Relaxed structures from a DFT study of these cases:
- Ir in place of one Sc atom 0.2 Å below the Al/Sc-terminated Al3Sc(111) surface
- Ir in place of one Sc atom 2.6 Å below the Al/Sc-terminated Al3Sc(111) surface
- Ir in place of one Sc atom 4.9 Å below the Al/Sc-terminated Al3Sc(111) surface

They can include metastable forms, forms that only their symmetry keeps from distorting, and reference structures, such as a clean host or a free molecule. Many lattices were held, and may come from another functional. Learned potentials proposed many of the starting structures, and made any amorphous part.

A slab (54 Al, 1 Ir and 17 Sc atoms), relaxed in rev-vdW-DF2 with the first 24 atoms held:
72
Lattice="10.0212 0 0 -5.0106 8.6786 0 0 0 25.3" pbc="T T F"
Sc 3.34 0 5.5
Al 8.351 0 5.5
Al 0.835 1.446 5.5
Al 5.846 1.446 5.5
Sc -1.67 2.893 5.5
Al 3.34 2.893 5.5
Al 0.835 4.339 5.5
Al 5.846 4.339 5.5
Al -1.67 5.786 5.5
Sc 3.34 5.786 5.5
Al -4.176 7.232 5.5
Al 0.835 7.232 5.5
Al 1.67 0 7.862
Sc 6.681 0 7.862
Al -0.835 1.446 7.862
Al 4.176 1.446 7.862
Sc 1.67 2.893 7.862
Al 6.681 2.893 7.862
Al -0.835 4.339 7.862
Al 4.175 4.339 7.862
Sc -3.34 5.786 7.862
Al 1.67 5.786 7.862
Al -0.835 7.232 7.862
Al 4.175 7.232 7.862
Sc 0.003 0.005 10.24
Al 5.02 0.004 10.239
Al 2.504 1.456 10.239
Al 7.522 1.454 10.235
Al 0.007 2.896 10.243
Sc 5.013 2.897 10.243
Al -2.503 4.342 10.236
Al 2.509 4.348 10.235
Sc 0.003 5.791 10.24
Al 5.011 5.79 10.235
Al -2.504 7.234 10.23
Al 2.505 7.239 10.243
Al 8.35 0.004 12.602
Al 0.831 1.447 12.606
Al 5.85 1.449 12.601
Sc -1.67 2.9 12.627
Al 3.34 2.898 12.604
Al 0.84 4.341 12.603
Al 5.843 4.335 12.615
Al -1.668 5.787 12.596
Sc 3.347 5.789 12.629
Al -4.176 7.235 12.596
Al 0.838 7.229 12.606
Sc -1.671 8.677 12.606
Al 4.15 1.404 14.92
Sc -3.319 5.824 14.915
Al 1.699 0.014 15.01
Al 9.154 1.49 15.017
Sc 1.649 2.896 14.958
Al 6.688 2.912 14.998
Al -0.851 4.338 15.018
Al 4.188 4.354 15.008
Al 1.724 5.78 15.019
Al 4.179 7.219 15.018
Al -0.837 7.263 15.009
Sc 1.682 8.662 14.957
Ir 4.924 2.708 16.872
Sc 0.004 0.055 17.291
Sc 0.039 5.818 17.292
Al 5 0.06 17.445
Al 2.563 1.471 17.443
Al -2.52 4.384 17.404
Al 5.049 5.804 17.402
Al 7.451 1.529 17.465
Al -0.041 2.932 17.498
Al 2.607 4.327 17.465
Al 2.555 7.219 17.496
Al -2.479 7.283 17.549

A slab (54 Al, 1 Ir and 17 Sc atoms), relaxed in rev-vdW-DF2 with the first 24 atoms held:
72
Lattice="10.0212 0 0 -5.0106 8.6786 0 0 0 25.3" pbc="T T F"
Sc 3.34 0 5.5
Al 8.351 0 5.5
Al 0.835 1.446 5.5
Al 5.846 1.446 5.5
Sc -1.67 2.893 5.5
Al 3.34 2.893 5.5
Al 0.835 4.339 5.5
Al 5.846 4.339 5.5
Al -1.67 5.786 5.5
Sc 3.34 5.786 5.5
Al -4.176 7.232 5.5
Al 0.835 7.232 5.5
Al 1.67 0 7.862
Sc 6.681 0 7.862
Al -0.835 1.446 7.862
Al 4.176 1.446 7.862
Sc 1.67 2.893 7.862
Al 6.681 2.893 7.862
Al -0.835 4.339 7.862
Al 4.175 4.339 7.862
Sc -3.34 5.786 7.862
Al 1.67 5.786 7.862
Al -0.835 7.232 7.862
Al 4.175 7.232 7.862
Sc 0 0.004 10.237
Al 5.018 0.006 10.237
Al 7.511 1.448 10.236
Al 2.507 1.456 10.236
Al 0.007 2.892 10.234
Sc 5.016 2.902 10.249
Al 2.509 4.336 10.236
Sc 0.002 5.788 10.237
Al -2.504 7.235 10.237
Al 2.501 7.238 10.233
Al 7.506 4.351 10.253
Al 5.026 5.783 10.252
Sc 3.353 0.022 12.6
Al 0.83 1.43 12.613
Al 5.839 1.471 12.632
Al 3.366 2.9 12.631
Sc 8.364 2.86 12.604
Al 0.819 4.344 12.62
Al -1.66 5.775 12.577
Sc 3.307 5.78 12.604
Al 0.823 7.219 12.613
Al 5.829 7.238 12.573
Al 3.352 8.666 12.619
Al 5.864 4.37 12.661
Ir -3.211 6.027 14.575
Sc 1.654 2.87 14.934
Sc 1.66 8.652 14.934
Al 4.132 1.369 15.018
Al 9.153 1.465 15.01
Al 6.672 2.962 15.001
Al -0.928 4.359 15.007
Al 4.243 4.365 15.001
Al 1.705 5.765 15.01
Al -0.877 7.194 14.997
Al 4.24 7.163 15.007
Al -3.351 8.626 14.997
Sc 9.984 0.025 17.325
Sc 4.971 2.821 17.324
Sc 0.042 5.765 17.325
Al -2.563 7.129 17.29
Al 2.499 1.391 17.432
Al -0.032 2.892 17.439
Al 7.469 4.367 17.351
Al 5.062 5.758 17.35
Al 2.523 7.202 17.439
Al -0.044 8.644 17.432
Al 7.494 1.443 17.451
Al 2.516 4.318 17.45

A slab (54 Al, 1 Ir and 17 Sc atoms), relaxed in rev-vdW-DF2 with the first 24 atoms held:
72
Lattice="10.0212 0 0 -5.0106 8.6786 0 0 0 25.3" pbc="T T F"
Sc 3.34 0 5.5
Al 8.351 0 5.5
Al 0.835 1.446 5.5
Al 5.846 1.446 5.5
Sc -1.67 2.893 5.5
Al 3.34 2.893 5.5
Al 0.835 4.339 5.5
Al 5.846 4.339 5.5
Al -1.67 5.786 5.5
Sc 3.34 5.786 5.5
Al -4.176 7.232 5.5
Al 0.835 7.232 5.5
Al 1.67 0 7.862
Sc 6.681 0 7.862
Al -0.835 1.446 7.862
Al 4.176 1.446 7.862
Sc 1.67 2.893 7.862
Al 6.681 2.893 7.862
Al -0.835 4.339 7.862
Al 4.175 4.339 7.862
Sc -3.34 5.786 7.862
Al 1.67 5.786 7.862
Al -0.835 7.232 7.862
Al 4.175 7.232 7.862
Al 5.02 0 10.236
Al 7.521 1.442 10.23
Al 2.501 1.455 10.236
Al 0.006 2.897 10.236
Sc 5.008 2.887 10.229
Al -2.512 4.349 10.239
Al 2.499 4.342 10.229
Sc -0.006 5.791 10.247
Al 5.022 5.785 10.239
Al 2.505 7.24 10.236
Sc -5.003 8.676 10.247
Al -2.507 7.23 10.259
Al 5.821 4.296 12.526
Sc 3.367 0.047 12.591
Al 0.835 1.438 12.631
Al 5.854 1.455 12.611
Sc -1.657 2.88 12.607
Al 3.344 2.905 12.612
Al 0.81 4.37 12.618
Al -1.702 5.811 12.641
Sc 3.323 5.791 12.607
Al -4.138 7.218 12.641
Al 0.826 7.227 12.632
Al 3.382 8.67 12.62
Ir 6.53 5.522 14.569
Sc 6.719 0.029 14.937
Sc 1.675 2.942 14.937
Al 4.166 1.433 15.014
Al -0.843 1.53 15.015
Al 6.692 2.936 14.996
Al -0.93 4.432 15.006
Al 4.206 4.373 14.999
Al 1.746 5.821 15.016
Al -0.884 7.247 15.004
Al 4.305 7.196 15.01
Al -3.306 8.647 15.004
Sc -0.003 0.085 17.323
Sc 5 2.875 17.328
Al -2.54 4.436 17.326
Sc 0.073 5.827 17.323
Al 5.107 5.804 17.334
Al -2.513 7.222 17.323
Al 5.029 0.017 17.44
Al 2.51 1.471 17.439
Al -0.017 2.948 17.421
Al 2.56 7.245 17.422
Al 7.53 1.514 17.466
Al 2.557 4.384 17.469

A slab (54 Al, 1 Ir and 17 Sc atoms), relaxed in rev-vdW-DF2 with the first 24 atoms held:
72
Lattice="10.0212 0 0 -5.0106 8.6786 0 0 0 25.3" pbc="T T F"
Sc 3.34 0 5.5
Al 8.351 0 5.5
Al 0.835 1.446 5.5
Al 5.846 1.446 5.5
Sc -1.67 2.893 5.5
Al 3.34 2.893 5.5
Al 0.835 4.339 5.5
Al 5.846 4.339 5.5
Al -1.67 5.786 5.5
Sc 3.34 5.786 5.5
Al -4.176 7.232 5.5
Al 0.835 7.232 5.5
Al 1.67 0 7.862
Sc 6.681 0 7.862
Al -0.835 1.446 7.862
Al 4.176 1.446 7.862
Sc 1.67 2.893 7.862
Al 6.681 2.893 7.862
Al -0.835 4.339 7.862
Al 4.175 4.339 7.862
Sc -3.34 5.786 7.862
Al 1.67 5.786 7.862
Al -0.835 7.232 7.862
Al 4.175 7.232 7.862
Sc 9.996 -0.001 10.21
Al 0.019 2.886 10.25
Sc 5.05 2.94 10.216
Al 2.53 4.305 10.249
Al -2.486 4.376 10.249
Sc 0.038 5.748 10.219
Al 2.533 1.4 10.294
Al 7.51 1.446 10.252
Al 5.03 5.795 10.25
Al 2.497 7.244 10.251
Al -2.481 7.28 10.287
Al 4.946 0.001 10.351
Al 8.399 0.006 12.593
Al 0.938 1.401 12.584
Al 5.914 1.477 12.598
Al 3.373 2.76 12.602
Sc -1.648 2.925 12.604
Al 0.862 4.338 12.606
Al 5.87 4.343 12.607
Sc 3.364 5.765 12.603
Al -1.637 5.936 12.6
Al 0.886 7.222 12.602
Al -4.08 7.284 12.579
Ir 3.9 0.036 13.048
Al 1.81 0.009 14.865
Sc 6.789 0.009 14.932
Al -0.77 1.47 14.954
Sc 1.707 2.927 14.952
Al 6.774 2.901 14.998
Al -0.795 4.331 14.99
Al 4.215 4.36 14.987
Sc -3.307 5.766 14.956
Al 1.762 5.795 14.998
Al -0.764 7.233 15.046
Al 4.236 7.222 14.965
Al 4.252 1.476 15.064
Sc 0.1 0.011 17.217
Sc 5.095 2.91 17.292
Sc 0.084 5.788 17.285
Al 2.607 1.424 17.432
Al 5.062 5.805 17.447
Al 5.093 0.005 17.497
Al 7.617 1.471 17.515
Al 0.049 2.894 17.474
Al -2.415 4.328 17.481
Al 2.594 4.372 17.526
Al 2.608 7.227 17.483
Al -2.396 7.274 17.469
